Relaxed structures: Fm-3m Ag(110) on Pn-3m Ag2O(110)

8 cells of Ag(110) on 3 of Ag2O(110), with [001] along [1-11]; the film is strained by +0.3% and +0.3% in the plane and −0.1% along its normal. The learned potential PET-MAD placed the film on the substrate, for up to three pairs of terminations. DFT then relaxed up to 6 Å on each side of the interface, with the rest of the substrate held and the rest of the film rigid, and the same atoms of each slab alone.

The interface (Ag148O42), relaxed in r2SCAN+rVV10:
190
Lattice="4.7286 6.6872 0 -9.4571 6.6872 0 0 0 46.08" pbc="T T F"
Ag -7.308 6.701 6.516
Ag -2.579 6.701 6.516
Ag 2.149 6.701 6.516
O -9.364 6.704 7.184
O -4.635 6.704 7.184
O 0.094 6.704 7.184
O -2.198 3.36 7.272
O -6.927 10.047 7.272
O -2.198 10.047 7.272
Ag -5.596 4.883 7.449
Ag -0.867 4.883 7.449
Ag -5.596 11.57 7.449
Ag -0.881 1.828 7.461
Ag -5.609 8.515 7.461
Ag -0.881 8.515 7.461
Ag -3.379 3.36 8.931
Ag 1.35 3.36 8.931
Ag -3.379 10.047 8.931
Ag -8.45 6.694 9.095
Ag -3.721 6.694 9.095
Ag 1.008 6.694 9.095
Ag -1.135 1.687 10.633
O -4.643 3.356 10.578
O 0.085 3.356 10.578
Ag -5.866 5.024 10.64
Ag -1.137 5.024 10.64
Ag -5.864 8.374 10.633
Ag -1.135 8.374 10.633
O -4.643 10.043 10.578
Ag -5.866 11.711 10.64
O -7.077 6.7 10.662
O -2.348 6.7 10.662
O 2.38 6.7 10.662
Ag -3.546 3.344 12.314
Ag 1.182 3.344 12.314
Ag -8.275 6.687 12.314
Ag -3.546 6.687 12.314
Ag 1.182 6.687 12.314
Ag -3.546 10.031 12.314
O 0 0 13.986
Ag -1.182 1.672 13.986
O -2.364 3.344 13.986
O 2.364 3.344 13.986
Ag -5.911 5.015 13.986
Ag -1.182 5.015 13.986
Ag 3.546 5.015 13.986
O -4.729 6.687 13.986
O 0 6.687 13.986
Ag -5.911 8.359 13.986
Ag -1.182 8.359 13.986
O -2.364 10.031 13.986
Ag -3.546 3.344 15.658
Ag 1.182 3.344 15.658
Ag -8.275 6.687 15.658
Ag -3.546 6.687 15.658
Ag 1.182 6.687 15.658
Ag -3.546 10.031 15.658
Ag -1.182 1.672 17.33
O -4.729 3.344 17.33
O 0 3.344 17.33
Ag -5.911 5.015 17.33
Ag -1.182 5.015 17.33
Ag 3.546 5.015 17.33
O -7.093 6.687 17.33
O -2.364 6.687 17.33
O 2.364 6.687 17.33
Ag -5.911 8.359 17.33
Ag -1.182 8.359 17.33
O -4.729 10.031 17.33
Ag -3.546 3.344 19.001
Ag 1.182 3.344 19.001
Ag -8.275 6.687 19.001
Ag -3.546 6.687 19.001
Ag 1.182 6.687 19.001
Ag -3.546 10.031 19.001
O 0 0 20.673
Ag -1.182 1.672 20.673
O -2.364 3.344 20.673
O 2.364 3.344 20.673
Ag -5.911 5.015 20.673
Ag -1.182 5.015 20.673
Ag 3.546 5.015 20.673
O -4.729 6.687 20.673
O 0 6.687 20.673
Ag -5.911 8.359 20.673
Ag -1.182 8.359 20.673
O -2.364 10.031 20.673
Ag -3.546 3.344 22.345
Ag 1.182 3.344 22.345
Ag -8.275 6.687 22.345
Ag -3.546 6.687 22.345
Ag 1.182 6.687 22.345
Ag -3.546 10.031 22.345
O -0.102 3.208 23.927
Ag -1.301 4.875 23.908
Ag -5.853 5.067 23.936
O -6.973 6.798 23.942
Ag -1.219 8.313 23.935
Ag -5.727 8.438 23.927
Ag -1.3 1.538 23.982
O -2.384 6.614 24.013
O -0.04 10.009 23.987
O 2.252 6.54 24.084
Ag -5.872 11.651 24.067
O -4.516 10.092 24.166
Ag -8.394 6.538 25.44
Ag 0.746 6.341 25.492
Ag 0.864 3.161 25.739
Ag -3.521 6.691 25.728
Ag -3.075 10.187 25.686
Ag -3.886 2.934 25.816
Ag -6.145 8.277 26.717
O 4.355 6.183 26.863
O -0.632 6.069 27.032
Ag -1.813 4.363 27.105
Ag 3.03 7.761 27.079
Ag -1.193 8.072 27.253
O -1.736 10.115 27.287
O 1.802 3.027 27.528
O -4.515 6.943 27.481
O -2.924 2.671 27.632
Ag -5.778 10.972 27.938
Ag -6.211 5.575 28.03
Ag -3.748 9.092 28.237
Ag 1.196 5.68 28.263
Ag -8.414 7.365 28.257
Ag -3.603 6.478 29.519
Ag 1.05 8.266 29.493
Ag 0.997 3.192 29.637
Ag -6.053 8.202 29.615
Ag -1.283 9.881 29.595
Ag -3.664 11.566 29.641
Ag -1.273 4.89 29.701
Ag 3.425 6.582 29.671
Ag -1.294 7.41 30.936
Ag -6.033 10.714 30.941
Ag -1.308 2.367 31.019
Ag -3.671 4.041 30.966
Ag -6.019 5.713 30.963
Ag 1.078 5.744 31.038
Ag -3.685 9.036 31.024
Ag -8.387 7.381 31.062
Ag -3.646 6.535 32.406
Ag 1.051 8.236 32.41
Ag -1.299 9.896 32.428
Ag 1.052 3.221 32.458
Ag -1.313 4.884 32.481
Ag 3.429 6.541 32.492
Ag -6.026 8.22 32.476
Ag -3.668 11.552 32.49
Ag -1.316 2.368 33.902
Ag -3.679 4.039 33.897
Ag -6.019 5.713 33.868
Ag 1.052 5.726 33.904
Ag -8.392 7.389 33.911
Ag -1.297 7.392 33.88
Ag -3.655 9.039 33.897
Ag -6.043 10.722 33.871
Ag 1.06 3.205 35.349
Ag -1.304 4.876 35.349
Ag -3.669 6.548 35.349
Ag 3.424 6.548 35.349
Ag -6.033 8.22 35.349
Ag 1.06 8.22 35.349
Ag -1.304 9.892 35.349
Ag -3.669 11.563 35.349
Ag -1.304 2.367 36.768
Ag -3.668 4.039 36.768
Ag -6.032 5.711 36.768
Ag 1.061 5.711 36.768
Ag -8.396 7.383 36.768
Ag -1.304 7.383 36.768
Ag -3.668 9.054 36.768
Ag -6.032 10.726 36.768
Ag 1.06 3.202 38.267
Ag -1.304 4.874 38.267
Ag -3.669 6.545 38.267
Ag 3.424 6.546 38.267
Ag -6.033 8.217 38.267
Ag 1.06 8.217 38.267
Ag -1.304 9.889 38.267
Ag -3.669 11.561 38.267
Ag -1.306 2.365 39.582
Ag -3.671 4.037 39.582
Ag -6.035 5.709 39.582
Ag 1.058 5.709 39.582
Ag -8.399 7.381 39.582
Ag -1.306 7.381 39.582
Ag -3.671 9.053 39.582
Ag -6.035 10.724 39.582

The strained slab of Fm-3m Ag(110) alone (Ag64), relaxed in r2SCAN+rVV10:
64
Lattice="4.7286 6.6872 0 -9.4571 6.6872 0 0 0 23.04" pbc="T T F"
Ag 1.05 3.19 6.565
Ag -1.314 4.864 6.564
Ag -3.678 6.537 6.566
Ag 3.417 6.542 6.563
Ag -6.042 8.207 6.567
Ag 1.05 8.211 6.565
Ag -1.314 9.881 6.565
Ag -3.676 11.556 6.564
Ag -1.313 2.358 7.883
Ag -3.676 4.03 7.882
Ag -6.041 5.7 7.882
Ag 1.055 5.702 7.875
Ag -8.407 7.372 7.884
Ag -1.312 7.373 7.88
Ag -3.677 9.047 7.88
Ag -6.04 10.719 7.877
Ag 1.054 3.195 9.384
Ag -1.311 4.866 9.381
Ag -3.676 6.538 9.383
Ag 3.411 6.533 9.384
Ag -6.041 8.211 9.382
Ag 1.051 8.208 9.383
Ag -1.313 9.881 9.383
Ag -3.677 11.551 9.383
Ag -1.312 2.359 10.796
Ag -3.676 4.03 10.797
Ag -6.04 5.702 10.796
Ag 1.05 5.7 10.798
Ag -8.406 7.372 10.796
Ag -1.312 7.374 10.797
Ag -3.677 9.045 10.796
Ag -6.04 10.716 10.797
Ag 1.053 3.193 12.245
Ag -1.311 4.865 12.245
Ag -3.676 6.537 12.245
Ag 3.417 6.537 12.245
Ag -6.04 8.208 12.245
Ag 1.053 8.208 12.245
Ag -1.311 9.88 12.245
Ag -3.676 11.552 12.245
Ag -1.311 2.356 13.663
Ag -3.675 4.027 13.663
Ag -6.039 5.699 13.663
Ag 1.054 5.699 13.663
Ag -8.403 7.371 13.663
Ag -1.311 7.371 13.663
Ag -3.675 9.043 13.663
Ag -6.039 10.714 13.663
Ag 1.053 3.19 15.162
Ag -1.311 4.862 15.162
Ag -3.676 6.534 15.162
Ag 3.417 6.534 15.162
Ag -6.04 8.206 15.162
Ag 1.053 8.206 15.162
Ag -1.311 9.877 15.162
Ag -3.676 11.549 15.162
Ag -1.313 2.354 16.477
Ag -3.678 4.026 16.477
Ag -6.042 5.697 16.477
Ag 1.051 5.697 16.477
Ag -8.406 7.369 16.477
Ag -1.313 7.369 16.477
Ag -3.678 9.041 16.477
Ag -6.042 10.713 16.477
